Relaxed crystal structures

HfNiGe (P63mc), relaxed in r2SCAN:
{"group": "P6_3mc", "cell": {"a": 4.07, "c": 6.482}, "sites": [["Hf", "2a", 0, 0, 0], ["Ni", "2b", "1/3", "2/3", 0.1656], ["Ge", "2b", "1/3", "2/3", 0.7671]]}

TiNiGe (P63mc), no spin, relaxed in r2SCAN:
{"group": "P6_3mc", "cell": {"a": 3.97, "c": 6.162}, "sites": [["Ti", "2a", 0, 0, 0], ["Ni", "2b", "1/3", "2/3", 0.1601], ["Ge", "2b", "1/3", "2/3", 0.7649]]}

LiScGe (P63mc), relaxed in r2SCAN:
{"group": "P6_3mc", "cell": {"a": 4.253, "c": 6.543}, "sites": [["Sc", "2a", 0, 0, 0], ["Li", "2b", "1/3", "2/3", 0.2313], ["Ge", "2b", "1/3", "2/3", 0.7635]]}

NbCoGe (P63mc), no spin, relaxed in r2SCAN:
{"group": "P6_3mc", "cell": {"a": 4.012, "c": 6.245}, "sites": [["Nb", "2a", 0, 0, 0], ["Co", "2b", "1/3", "2/3", 0.142], ["Ge", "2b", "1/3", "2/3", 0.7529]]}

ZrNiGe (P63mc), relaxed in r2SCAN:
{"group": "P6_3mc", "cell": {"a": 4.09, "c": 6.574}, "sites": [["Zr", "2a", 0, 0, 0], ["Ni", "2b", "1/3", "2/3", 0.1669], ["Ge", "2b", "1/3", "2/3", 0.7658]]}
